Relaxed surfaces of Pd8Ge (I4/mmm)

Miller indices refer to the conventional cell with roughly a = 8.3 Å, c = 4.0 Å. A slab's termination, or an adsorbate's site, needn't be the most stable one. Unless it was free, the lattice is the bulk crystal's, which may come from another functional.

A (301) slab (4 Ge and 32 Pd atoms), relaxed in r2SCAN:
36
Lattice="8.2301 0 0 4.1151 7.1952 0 0 0 21.0715" pbc="T T F"
Pd 2.769 3.113 7.15
Pd 5.461 3.113 7.15
Pd 6.875 5.557 7.121
Pd 9.585 5.557 7.121
Pd 1.401 0.724 7.152
Pd 6.829 0.724 7.152
Pd 8.23 3.128 7.173
Ge 4.115 0.657 7.322
Pd 4.115 5.483 7.259
Pd 2.763 1.579 9.38
Pd 5.467 1.579 9.38
Ge 4.115 3.933 9.392
Pd 6.817 3.965 9.4
Pd 9.643 3.965 9.4
Pd 5.466 6.363 9.448
Pd 8.23 6.362 9.397
Pd 10.995 6.363 9.448
Pd 8.23 1.553 9.455
Pd 4.115 2.414 11.617
Pd 2.765 4.799 11.623
Pd 5.466 4.799 11.623
Pd 2.702 0.003 11.672
Pd 5.528 0.003 11.672
Ge 8.23 0.035 11.679
Pd 6.878 2.388 11.691
Pd 9.582 2.388 11.691
Pd 8.23 4.801 11.675
Ge 8.23 3.31 13.749
Pd 4.115 5.68 13.813
Pd 4.115 0.84 13.898
Pd 1.346 0.854 13.922
Pd 6.884 0.854 13.922
Pd 2.714 3.244 13.92
Pd 5.516 3.244 13.92
Pd 6.875 5.605 13.95
Pd 9.585 5.605 13.95

A (301) slab with C added as an adsorbate (1 C, 4 Ge and 32 Pd atoms), relaxed in r2SCAN with the first 18 atoms held:
37
Lattice="8.2301 0 0 4.1151 7.1952 0 0 0 21.0715" pbc="T T F"
Pd 1.401 0.724 5.902
Pd 6.829 0.724 5.902
Pd 2.769 3.113 5.9
Pd 5.461 3.113 5.9
Pd 8.23 3.128 5.923
Pd 6.875 5.557 5.871
Pd 9.585 5.557 5.871
Pd 4.115 5.483 6.009
Ge 4.115 0.657 6.072
Pd 2.763 1.579 8.13
Pd 5.467 1.579 8.13
Ge 4.115 3.933 8.142
Pd 6.817 3.965 8.15
Pd 9.643 3.965 8.15
Pd 8.23 6.362 8.147
Pd 8.23 1.553 8.205
Pd 5.466 6.363 8.198
Pd 10.995 6.363 8.198
Pd 4.115 2.416 10.349
Pd 2.702 0.012 10.438
Pd 5.529 0.012 10.438
Ge 8.23 0.055 10.429
Pd 2.765 4.795 10.384
Pd 5.466 4.795 10.384
Pd 8.23 4.813 10.421
Pd 6.874 2.406 10.459
Pd 9.587 2.406 10.459
Ge 8.23 3.314 12.495
Pd 4.115 5.743 12.54
Pd 4.115 0.731 12.728
Pd 1.335 0.875 12.693
Pd 6.895 0.875 12.693
Pd 6.866 5.582 12.705
Pd 9.594 5.582 12.705
Pd 2.716 3.275 12.75
Pd 5.514 3.275 12.75
C 4.115 2.357 13.604

A (301) slab with C added as an adsorbate (1 C, 4 Ge and 32 Pd atoms), relaxed in r2SCAN with the first 18 atoms held:
37
Lattice="8.2301 0 0 4.1151 7.1952 0 0 0 21.0715" pbc="T T F"
Pd 1.401 0.724 5.902
Pd 6.829 0.724 5.902
Pd 2.769 3.113 5.9
Pd 5.461 3.113 5.9
Pd 8.23 3.128 5.923
Pd 6.875 5.557 5.871
Pd 9.585 5.557 5.871
Pd 4.115 5.483 6.009
Ge 4.115 0.657 6.072
Pd 2.763 1.579 8.13
Pd 5.467 1.579 8.13
Ge 4.115 3.933 8.142
Pd 6.817 3.965 8.15
Pd 9.643 3.965 8.15
Pd 8.23 6.362 8.147
Pd 8.23 1.553 8.205
Pd 5.466 6.363 8.198
Pd 10.995 6.363 8.198
Pd 2.72 0.021 10.43
Pd 5.51 0.021 10.43
Ge 8.23 0.024 10.386
Pd 4.115 2.444 10.384
Pd 6.865 2.402 10.42
Pd 9.595 2.402 10.42
Pd 5.48 4.83 10.411
Pd 10.98 4.83 10.411
Pd 8.23 4.801 10.47
Ge 8.23 3.163 12.459
Pd 4.115 5.727 12.577
Pd 1.336 0.902 12.673
Pd 6.894 0.902 12.673
Pd 2.697 3.295 12.685
Pd 5.533 3.295 12.685
Pd 4.115 0.991 12.765
Pd 6.84 5.634 12.827
Pd 9.62 5.634 12.827
C 8.23 6.574 13.655

A (301) slab with C added as an adsorbate (1 C, 4 Ge and 32 Pd atoms), relaxed in r2SCAN with the first 18 atoms held:
37
Lattice="8.2301 0 0 4.1151 7.1952 0 0 0 21.0715" pbc="T T F"
Pd 1.401 0.724 5.902
Pd 6.829 0.724 5.902
Pd 2.769 3.113 5.9
Pd 5.461 3.113 5.9
Pd 8.23 3.128 5.923
Pd 6.875 5.557 5.871
Pd 9.585 5.557 5.871
Pd 4.115 5.483 6.009
Ge 4.115 0.657 6.072
Pd 2.763 1.579 8.13
Pd 5.467 1.579 8.13
Ge 4.115 3.933 8.142
Pd 6.817 3.965 8.15
Pd 9.643 3.965 8.15
Pd 8.23 6.362 8.147
Pd 8.23 1.553 8.205
Pd 5.466 6.363 8.198
Pd 10.995 6.363 8.198
Ge 8.23 0.009 10.204
Pd 4.115 2.412 10.38
Pd 2.772 4.809 10.414
Pd 5.458 4.809 10.414
Pd 8.23 4.807 10.406
Pd 2.685 0.005 10.464
Pd 5.545 0.005 10.464
Pd 6.886 2.363 10.492
Pd 9.574 2.363 10.492
Ge 8.23 3.387 12.475
Pd 4.115 0.812 12.668
Pd 2.715 3.202 12.696
Pd 5.515 3.202 12.696
Pd 4.115 5.554 12.731
Pd 6.886 5.567 12.722
Pd 9.574 5.567 12.722
Pd 1.392 0.846 12.86
Pd 6.838 0.846 12.86
C 4.115 7.126 13.699

A (301) slab with O added as an adsorbate (4 Ge, 1 O and 32 Pd atoms), relaxed in r2SCAN with the first 18 atoms held:
37
Lattice="8.2301 0 0 4.1151 7.1952 0 0 0 21.0715" pbc="T T F"
Pd 1.401 0.724 5.902
Pd 6.829 0.724 5.902
Pd 2.769 3.113 5.9
Pd 5.461 3.113 5.9
Pd 8.23 3.128 5.923
Pd 6.875 5.557 5.871
Pd 9.585 5.557 5.871
Pd 4.115 5.483 6.009
Ge 4.115 0.657 6.072
Pd 2.763 1.579 8.13
Pd 5.467 1.579 8.13
Ge 4.115 3.933 8.142
Pd 6.817 3.965 8.15
Pd 9.643 3.965 8.15
Pd 8.23 6.362 8.147
Pd 8.23 1.553 8.205
Pd 5.466 6.363 8.198
Pd 10.995 6.363 8.198
Pd 2.73 0.022 10.416
Pd 5.558 0.007 10.424
Ge 0.036 0.054 10.4
Pd 4.118 2.428 10.362
Pd 6.857 2.392 10.388
Pd 2.795 4.798 10.377
Pd 5.516 4.809 10.369
Pd 9.572 2.393 10.519
Pd 8.275 4.804 10.473
Ge 8.049 3.294 12.521
Pd 4.22 5.779 12.523
Pd 4.224 0.899 12.64
Pd 1.491 0.882 12.728
Pd 7 0.94 12.655
Pd 2.894 3.256 12.702
Pd 5.554 3.298 12.677
Pd 6.947 5.676 12.69
Pd 9.707 5.784 12.752
O 9.387 3.905 13.597

A (301) slab with O added as an adsorbate (4 Ge, 1 O and 32 Pd atoms), relaxed in r2SCAN with the first 18 atoms held:
37
Lattice="8.2301 0 0 4.1151 7.1952 0 0 0 21.0715" pbc="T T F"
Pd 1.401 0.724 5.902
Pd 6.829 0.724 5.902
Pd 2.769 3.113 5.9
Pd 5.461 3.113 5.9
Pd 8.23 3.128 5.923
Pd 6.875 5.557 5.871
Pd 9.585 5.557 5.871
Pd 4.115 5.483 6.009
Ge 4.115 0.657 6.072
Pd 2.763 1.579 8.13
Pd 5.467 1.579 8.13
Ge 4.115 3.933 8.142
Pd 6.817 3.965 8.15
Pd 9.643 3.965 8.15
Pd 8.23 6.362 8.147
Pd 8.23 1.553 8.205
Pd 5.466 6.363 8.198
Pd 10.995 6.363 8.198
Pd 2.711 0.01 10.41
Pd 5.519 0.01 10.41
Ge 8.23 0.014 10.41
Pd 4.115 2.427 10.354
Pd 6.874 2.4 10.449
Pd 9.587 2.4 10.449
Pd 2.77 4.816 10.388
Pd 5.46 4.816 10.388
Pd 8.23 4.803 10.415
Ge 8.23 3.313 12.489
Pd 1.336 0.817 12.633
Pd 4.115 0.794 12.631
Pd 6.894 0.817 12.633
Pd 2.657 3.177 12.703
Pd 5.573 3.177 12.703
Pd 6.888 5.596 12.693
Pd 9.572 5.596 12.693
Pd 4.115 5.685 12.689
O 4.115 4.029 13.784

A (301) slab (4 Ge and 32 Pd atoms), relaxed in HSE06+D4 with the first 18 atoms held:
36
Lattice="8.2301 0 0 4.1151 7.1952 0 0 0 21.0715" pbc="T T F"
Pd 1.401 0.724 5.902
Pd 6.829 0.724 5.902
Pd 2.769 3.113 5.9
Pd 5.461 3.113 5.9
Pd 8.23 3.128 5.923
Pd 6.875 5.557 5.871
Pd 9.585 5.557 5.871
Pd 4.115 5.483 6.009
Ge 4.115 0.657 6.072
Pd 2.763 1.579 8.13
Pd 5.467 1.579 8.13
Ge 4.115 3.933 8.142
Pd 6.817 3.965 8.15
Pd 9.643 3.965 8.15
Pd 8.23 6.362 8.147
Pd 8.23 1.553 8.205
Pd 5.466 6.363 8.198
Pd 10.995 6.363 8.198
Ge 8.23 0.096 10.333
Pd 4.115 2.427 10.324
Pd 2.755 4.781 10.321
Pd 5.475 4.781 10.321
Pd 2.679 0.006 10.404
Pd 5.551 0.006 10.404
Pd 6.879 2.388 10.415
Pd 9.581 2.388 10.415
Pd 8.23 4.812 10.39
Ge 8.23 3.355 12.39
Pd 4.115 5.772 12.381
Pd 4.115 0.87 12.601
Pd 2.707 3.272 12.629
Pd 5.524 3.272 12.629
Pd 1.338 0.909 12.652
Pd 6.892 0.909 12.652
Pd 6.882 5.613 12.657
Pd 9.578 5.613 12.657

A (301) slab with C added as an adsorbate (1 C, 4 Ge and 32 Pd atoms), relaxed in HSE06+D4 with the first 18 atoms held:
37
Lattice="8.2301 0 0 4.1151 7.1952 0 0 0 21.0715" pbc="T T F"
Pd 1.401 0.724 5.902
Pd 6.829 0.724 5.902
Pd 2.769 3.113 5.9
Pd 5.461 3.113 5.9
Pd 8.23 3.128 5.923
Pd 6.875 5.557 5.871
Pd 9.585 5.557 5.871
Pd 4.115 5.483 6.009
Ge 4.115 0.657 6.072
Pd 2.763 1.579 8.13
Pd 5.467 1.579 8.13
Ge 4.115 3.933 8.142
Pd 6.817 3.965 8.15
Pd 9.643 3.965 8.15
Pd 8.23 6.362 8.147
Pd 8.23 1.553 8.205
Pd 5.466 6.363 8.198
Pd 10.995 6.363 8.198
Ge 8.23 0.129 10.28
Pd 4.115 2.393 10.327
Pd 2.762 4.756 10.319
Pd 5.469 4.756 10.319
Pd 2.66 0.008 10.43
Pd 5.57 0.008 10.43
Pd 6.877 2.397 10.446
Pd 9.583 2.397 10.446
Pd 8.23 4.814 10.396
Pd 4.115 5.923 12.322
Ge 8.23 3.336 12.389
Pd 4.115 0.758 12.666
Pd 1.348 1.007 12.742
Pd 6.882 1.007 12.742
Pd 2.742 3.356 12.699
Pd 5.488 3.356 12.699
Pd 6.865 5.607 12.659
Pd 9.595 5.607 12.659
C 4.115 2.387 13.456

A (301) slab with C added as an adsorbate (1 C, 4 Ge and 32 Pd atoms), relaxed in HSE06+D4 with the first 18 atoms held:
37
Lattice="8.2301 0 0 4.1151 7.1952 0 0 0 21.0715" pbc="T T F"
Pd 1.401 0.724 5.902
Pd 6.829 0.724 5.902
Pd 2.769 3.113 5.9
Pd 5.461 3.113 5.9
Pd 8.23 3.128 5.923
Pd 6.875 5.557 5.871
Pd 9.585 5.557 5.871
Pd 4.115 5.483 6.009
Ge 4.115 0.657 6.072
Pd 2.763 1.579 8.13
Pd 5.467 1.579 8.13
Ge 4.115 3.933 8.142
Pd 6.817 3.965 8.15
Pd 9.643 3.965 8.15
Pd 8.23 6.362 8.147
Pd 8.23 1.553 8.205
Pd 5.466 6.363 8.198
Pd 10.995 6.363 8.198
Ge 8.23 0.1 10.24
Pd 4.115 2.457 10.349
Pd 5.488 4.803 10.338
Pd 10.972 4.803 10.338
Pd 2.697 0.021 10.423
Pd 5.533 0.021 10.423
Pd 1.369 2.39 10.414
Pd 6.861 2.39 10.414
Pd 8.23 4.791 10.457
Pd 4.115 5.928 12.332
Ge 8.23 3.159 12.357
Pd 1.357 1.031 12.734
Pd 6.873 1.031 12.734
Pd 4.115 1.096 12.697
Pd 2.712 3.398 12.651
Pd 5.518 3.398 12.651
Pd 6.819 5.699 12.745
Pd 9.641 5.699 12.745
C 8.23 6.644 13.423

A (301) slab with O added as an adsorbate (4 Ge, 1 O and 32 Pd atoms), relaxed in HSE06+D4 with the first 18 atoms held:
37
Lattice="8.2301 0 0 4.1151 7.1952 0 0 0 21.0715" pbc="T T F"
Pd 1.401 0.724 5.902
Pd 6.829 0.724 5.902
Pd 2.769 3.113 5.9
Pd 5.461 3.113 5.9
Pd 8.23 3.128 5.923
Pd 6.875 5.557 5.871
Pd 9.585 5.557 5.871
Pd 4.115 5.483 6.009
Ge 4.115 0.657 6.072
Pd 2.763 1.579 8.13
Pd 5.467 1.579 8.13
Ge 4.115 3.933 8.142
Pd 6.817 3.965 8.15
Pd 9.643 3.965 8.15
Pd 8.23 6.362 8.147
Pd 8.23 1.553 8.205
Pd 5.466 6.363 8.198
Pd 10.995 6.363 8.198
Ge 8.283 0.115 10.293
Pd 4.13 2.421 10.327
Pd 2.807 4.76 10.32
Pd 5.543 4.782 10.316
Pd 2.736 0.016 10.4
Pd 6.864 2.383 10.364
Pd 8.3 4.811 10.422
Pd 9.729 7.193 10.414
Pd 9.578 2.367 10.498
Pd 4.239 5.878 12.339
Ge 8.047 3.346 12.389
Pd 4.257 0.913 12.601
Pd 7.037 1.006 12.649
Pd 5.562 3.324 12.635
Pd 6.983 5.681 12.645
Pd 1.55 0.919 12.728
Pd 2.897 3.294 12.661
Pd 9.743 5.784 12.715
O 9.403 3.935 13.459

A (301) slab with O added as an adsorbate (4 Ge, 1 O and 32 Pd atoms), relaxed in HSE06+D4 with the first 18 atoms held:
37
Lattice="8.2301 0 0 4.1151 7.1952 0 0 0 21.0715" pbc="T T F"
Pd 1.401 0.724 5.902
Pd 6.829 0.724 5.902
Pd 2.769 3.113 5.9
Pd 5.461 3.113 5.9
Pd 8.23 3.128 5.923
Pd 6.875 5.557 5.871
Pd 9.585 5.557 5.871
Pd 4.115 5.483 6.009
Ge 4.115 0.657 6.072
Pd 2.763 1.579 8.13
Pd 5.467 1.579 8.13
Ge 4.115 3.933 8.142
Pd 6.817 3.965 8.15
Pd 9.643 3.965 8.15
Pd 8.23 6.362 8.147
Pd 8.23 1.553 8.205
Pd 5.466 6.363 8.198
Pd 10.995 6.363 8.198
Ge 8.217 0.117 10.311
Pd 4.135 2.415 10.323
Pd 5.463 4.745 10.316
Pd 2.734 4.769 10.303
Pd 2.674 0.007 10.382
Pd 5.565 0.013 10.423
Pd 1.384 2.397 10.381
Pd 8.205 4.819 10.396
Pd 6.906 2.357 10.494
Pd 4.062 5.828 12.349
Ge 8.461 3.435 12.38
Pd 1.259 0.94 12.611
Pd 4.022 0.871 12.597
Pd 2.737 3.32 12.622
Pd 6.785 5.669 12.625
Pd 5.364 3.324 12.725
Pd 9.562 5.679 12.673
Pd 6.75 0.872 12.842
O 7.172 2.767 13.469
